Relaxed structures from a DFT study of the aqueous cleavage of the Si-H bond of Si(OSiH3)3-H (a cluster model of silicon's native oxide) by OH⁻ with N(CH3)4⁺; 3 further explicit waters, its parts already together

They can include metastable forms and fragments. Learned potentials proposed many of the starting structures.

The reactants' complex (4 C, 29 H, 1 N, 7 O and 4 Si atoms, singlet), relaxed in B3LYP-D4 in a continuum of water:
45
pbc="F F F"
Si -5.246 -1.18 1.127
O -4.076 -0.535 0.164
Si -2.643 0.143 -0.171
O -1.884 0.581 1.207
Si -1.506 0.058 2.737
O -1.725 -0.946 -0.976
Si -1.59 -2.587 -1.19
H -2.807 1.331 -1.007
O 0.169 2.933 -1.933
C 1.597 0.584 0.247
N 2.486 -0.622 0.29
C 3.857 -0.216 0.737
C 2.568 -1.228 -1.078
C 1.923 -1.625 1.251
O -0.144 0.578 -3.043
O 2.751 3.236 -2.099
O -0.551 3.242 0.568
H -4.746 -1.257 2.521
H -6.447 -0.317 1.067
H -5.57 -2.538 0.632
H -0.223 0.683 3.121
H -2.577 0.478 3.668
H -1.384 -1.418 2.737
H -0.535 -2.806 -2.202
H -2.883 -3.136 -1.661
H -1.211 -3.223 0.093
H -0.289 3.601 -2.463
H 2.021 1.305 -0.458
H 1.545 1.014 1.253
H 0.604 0.268 -0.085
H 3.78 0.226 1.737
H 4.251 0.518 0.024
H 4.495 -1.107 0.761
H 3.223 -2.106 -1.032
H 2.978 -0.479 -1.765
H 1.56 -1.519 -1.393
H 2.577 -2.504 1.263
H 1.879 -1.166 2.245
H 0.916 -1.902 0.917
H -0.62 0.046 -2.385
H -0.042 1.49 -2.611
H 3.045 3.437 -1.199
H -0.285 3.114 -0.404
H 1.739 3.14 -2.028
H -0.98 2.409 0.819

The products' complex (4 C, 29 H, 1 N, 7 O and 4 Si atoms, singlet), relaxed in B3LYP-D4 in a continuum of water:
45
pbc="F F F"
Si -3.181 -0.268 3.667
O -2.853 -0.017 2.077
Si -1.59 -0.027 1.012
O -1.44 -1.584 0.492
Si -1.266 -3.141 0.975
O -0.245 0.245 1.923
Si 0.845 1.238 2.63
H -2.037 3.136 2.864
O -1.787 0.972 -0.188
C 2.328 -1.296 -0.025
N 2.112 -0.821 -1.431
C 3.396 -0.927 -2.196
C 1.065 -1.671 -2.087
C 1.654 0.607 -1.415
O -1.926 0.253 -2.702
O -0.671 2.682 -3.36
O -0.634 3.284 -0.617
H -4.652 -0.341 3.829
H -2.649 0.845 4.492
H -2.57 -1.541 4.128
H -2.509 -3.621 1.63
H -0.989 -3.969 -0.222
H -0.139 -3.269 1.933
H 2.092 0.472 2.865
H 0.326 1.729 3.929
H 1.147 2.399 1.757
H -1.051 2.395 -0.388
H 3.102 -0.673 0.437
H 1.386 -1.199 0.523
H 2.647 -2.344 -0.057
H 4.146 -0.294 -1.706
H 3.218 -0.585 -3.222
H 3.719 -1.975 -2.192
H 0.139 -1.583 -1.511
H 0.914 -1.308 -3.11
H 1.416 -2.709 -2.095
H 1.53 0.943 -2.45
H 2.412 1.211 -0.903
H 0.698 0.662 -0.886
H -1.901 0.482 -1.719
H -2.866 0.254 -2.937
H -0.579 2.992 -2.43
H -1.118 1.812 -3.252
H -1.877 3.284 2.135
H 0.239 3.266 -0.198

An intermediate (4 C, 29 H, 1 N, 7 O and 4 Si atoms, singlet), relaxed in B3LYP-D4 in a continuum of water:
45
pbc="F F F"
Si -1.075 2.79 -0.717
O -0.205 1.91 0.352
Si 1.257 0.934 0.12
O 2.754 -0.101 -0.057
Si 3.16 -1.435 0.796
O 0.762 0.497 -1.426
Si 1.419 -0.449 -2.597
H 0.878 0.136 1.315
O 2.212 2.323 0.251
C -1.142 -2.529 0.272
N -2.414 -1.794 -0.023
C -3.573 -2.736 0.09
C -2.354 -1.236 -1.414
C -2.581 -0.671 0.956
O 4.867 1.186 -1.194
O 1.625 3.961 2.441
O -0.723 2.392 2.96
H -1.877 3.781 0.049
H -2.021 1.955 -1.5
H -0.214 3.533 -1.676
H 4.409 -1.998 0.223
H 3.402 -1.126 2.232
H 2.103 -2.48 0.737
H 0.454 -0.447 -3.726
H 1.603 -1.853 -2.154
H 2.712 0.082 -3.093
H 3.161 2.163 0.14
H -1.199 -2.933 1.289
H -0.307 -1.827 0.189
H -1.031 -3.34 -0.458
H -3.432 -3.551 -0.63
H -4.493 -2.184 -0.134
H -3.603 -3.13 1.113
H -1.503 -0.55 -1.472
H -3.289 -0.703 -1.616
H -2.226 -2.068 -2.117
H -2.605 -1.092 1.968
H -1.737 0.019 0.845
H -3.523 -0.156 0.734
H 4.619 1.409 -2.104
H 4.112 0.644 -0.859
H 0.823 3.503 2.768
H 1.873 3.432 1.649
H -0.578 2.142 2.011
H -0.501 1.595 3.464

An intermediate (4 C, 29 H, 1 N, 7 O and 4 Si atoms, singlet), relaxed in B3LYP-D4 in a continuum of water:
45
pbc="F F F"
Si -0.531 2.843 -0.207
O -0.19 1.271 -0.543
Si 0.375 0.134 -1.556
O -0.258 0.483 -3.031
Si 0.012 0.172 -4.634
O 1.992 0.267 -1.672
Si 3.492 -0.275 -1.27
H -2.177 -2.037 -0.677
O 0.004 -1.347 -1.059
C 1.39 -1.646 2.229
N 0.857 -0.431 2.928
C 1.015 -0.595 4.409
C -0.596 -0.261 2.594
C 1.62 0.778 2.477
O -3.087 -1.739 -3.095
O -3.11 1.152 -2.615
O -3.334 0.096 -0.062
H -1.653 2.872 0.76
H 0.66 3.489 0.394
H -0.913 3.561 -1.446
H 1.162 0.979 -5.11
H 0.303 -1.268 -4.832
H -1.212 0.553 -5.371
H 3.432 -1.704 -0.878
H 4.375 -0.114 -2.448
H 4.019 0.525 -0.139
H -1.008 -1.648 -0.885
H 0.839 -2.522 2.591
H 1.237 -1.522 1.152
H 2.457 -1.741 2.461
H 2.08 -0.724 4.633
H 0.448 -1.479 4.724
H 0.627 0.304 4.902
H -0.969 0.629 3.113
H -0.691 -0.138 1.51
H -1.135 -1.155 2.927
H 2.676 0.64 2.736
H 1.211 1.658 2.987
H 1.504 0.878 1.394
H -3.195 -0.767 -3.099
H -2.729 -1.914 -2.186
H -2.153 1.121 -2.788
H -3.195 0.871 -1.672
H -2.785 0.522 0.613
H -2.864 -0.771 -0.259
